Relaxed structures: Si0.125Ge0.875/Ge0.9375Sn0.0625 on Si0.5Ge0.5(110)

Each layer is strained to the substrate's lattice, and an alloy is one quasirandom cell.

Bulk Si0.125Ge0.875, strained in its (110) plane (28 Ge and 4 Si atoms), relaxed in r2SCAN+rVV10:
32
Lattice="7.8362 0 0 0 11.082 0 0 0 7.9948" pbc="T T T"
Si 0.006 0.034 1.026
Ge 3.913 0.014 1
Ge 1.956 4.14 1.003
Ge 5.88 4.142 1.003
Ge 0.005 5.554 0.999
Ge 3.913 5.55 1.002
Ge 1.928 9.716 1.005
Ge 5.909 9.72 1.004
Si 0.009 1.358 2.979
Ge 3.909 1.378 3.006
Ge 5.908 2.742 2.997
Ge 1.928 2.773 3.021
Ge 0.008 6.918 3.006
Ge 3.909 6.924 3.003
Ge 1.955 8.348 3.023
Ge 5.881 8.319 2.998
Ge 0.027 0.01 4.968
Si 1.951 4.138 4.992
Ge 5.885 4.133 4.993
Ge 0.026 5.525 4.997
Ge 3.892 5.519 4.994
Si 1.953 9.697 4.993
Ge 5.883 9.696 4.993
Ge 3.891 11.066 4.996
Ge 0.009 1.353 7.014
Ge 3.908 1.377 6.987
Ge 1.953 2.795 6.971
Ge 5.882 2.763 6.995
Ge 0.008 6.919 6.987
Ge 3.909 6.927 6.991
Ge 5.885 8.326 6.997
Ge 1.95 8.355 6.972

A superlattice of the two layers (116 Ge, 8 Si and 4 Sn atoms), relaxed in r2SCAN:
128
Lattice="7.8362 0 0 0 11.082 0 0 0 32.3907" pbc="T T T"
Si 0.006 0.047 1.006
Ge 3.912 0.061 0.994
Ge 1.971 4.103 1.045
Ge 5.861 4.112 0.999
Ge 3.902 5.538 0.997
Ge 1.944 9.747 0.994
Ge 5.891 9.755 1.049
Ge 0.009 5.468 1.111
Si 0.007 1.347 2.98
Ge 3.91 1.363 3.038
Ge 5.899 2.724 3.004
Ge 0.008 6.92 3.041
Ge 3.909 6.924 2.995
Ge 5.878 8.322 3.019
Ge 1.956 8.352 3.009
Ge 1.934 2.745 3.057
Si 1.948 4.135 5.007
Ge 5.888 4.133 4.992
Ge 0.028 5.529 5.029
Ge 3.89 5.516 4.991
Si 1.949 9.682 4.998
Ge 5.886 9.679 5.022
Ge 3.892 11.041 5.017
Ge 0.025 11.08 4.972
Ge 0.009 1.348 7.017
Ge 3.908 1.368 7
Ge 1.954 2.789 6.983
Ge 5.881 2.759 6.999
Ge 0.01 6.907 7.021
Ge 3.908 6.914 6.999
Ge 1.949 8.344 6.983
Ge 5.887 8.31 7.019
Si 0.006 0.026 9.023
Ge 3.913 0.006 9.012
Ge 1.957 4.127 9.014
Ge 5.88 4.13 9.013
Ge 0.007 5.54 9.021
Ge 3.912 5.539 9.009
Ge 1.928 9.708 9.012
Ge 5.909 9.711 9.013
Si 0.01 1.346 10.978
Ge 3.91 1.367 11.022
Ge 5.909 2.731 11.011
Ge 1.928 2.759 11.03
Ge 0.01 6.906 11.023
Ge 3.909 6.915 11.011
Ge 1.955 8.341 11.035
Ge 5.882 8.307 11.002
Ge 0.026 0.002 12.967
Si 1.953 4.122 12.999
Ge 5.884 4.121 13.011
Ge 0.029 5.51 13.01
Ge 3.891 5.504 13
Si 1.953 9.691 13.009
Ge 5.884 9.686 12.99
Ge 3.894 11.056 13.014
Ge 0.008 1.359 15.003
Ge 3.912 1.356 15.018
Ge 1.961 2.779 14.976
Ge 5.877 2.759 15.027
Ge 0.01 6.912 14.991
Ge 3.91 6.91 14.998
Ge 1.956 8.341 14.985
Ge 5.881 8.309 14.98
Ge 0.005 0.007 17.041
Ge 1.959 4.14 16.988
Ge 5.879 4.149 17.033
Ge 0.015 5.547 16.991
Ge 3.906 5.547 17.019
Ge 1.957 9.669 17.036
Ge 5.881 9.671 16.992
Ge 3.915 11.074 17.034
Ge 3.903 1.398 19.019
Ge 1.97 2.813 19.018
Ge 0.023 6.885 19.007
Ge 5.878 8.245 18.951
Ge 0.017 1.403 19.055
Ge 5.868 2.783 19.055
Ge 3.901 6.884 19.054
Ge 1.963 8.33 19.077
Ge 7.833 5.482 20.983
Ge 0.083 0.105 21.114
Ge 3.844 0.144 21.083
Ge 1.977 4.122 21.082
Ge 5.857 4.117 21.094
Ge 3.919 5.566 21.116
Ge 1.983 9.731 21.092
Sn 5.863 9.696 21.074
Sn 0.015 6.885 23.139
Ge 2.038 8.425 23.148
Ge 0.015 1.397 23.178
Ge 3.905 1.406 23.167
Ge 1.957 2.818 23.165
Ge 5.881 2.798 23.159
Ge 3.893 6.905 23.175
Ge 5.787 8.346 23.246
Ge 0.005 0.029 25.216
Ge 3.914 0.049 25.213
Ge 1.973 4.117 25.217
Ge 5.86 4.13 25.216
Ge 3.896 5.547 25.204
Ge 1.974 9.71 25.214
Ge 5.863 9.715 25.223
Ge 0.016 5.476 25.276
Ge 3.904 1.394 27.232
Ge 1.976 2.798 27.242
Ge 5.859 2.777 27.245
Ge 0.019 6.899 27.221
Ge 3.901 6.893 27.235
Ge 1.965 8.342 27.246
Ge 5.875 8.262 27.164
Ge 0.014 1.402 27.253
Ge 7.832 5.501 29.198
Ge 0.082 0.099 29.315
Ge 3.843 0.126 29.282
Ge 1.972 4.134 29.287
Ge 5.861 4.128 29.274
Ge 3.919 5.577 29.304
Ge 1.978 9.721 29.277
Sn 5.866 9.684 29.306
Ge 3.902 1.417 31.345
Ge 5.886 2.795 31.329
Ge 2.031 8.428 31.34
Ge 0.016 1.383 31.39
Ge 1.949 2.826 31.367
Sn 0.017 6.877 31.366
Ge 3.892 6.909 31.371
Ge 5.794 8.344 31.486
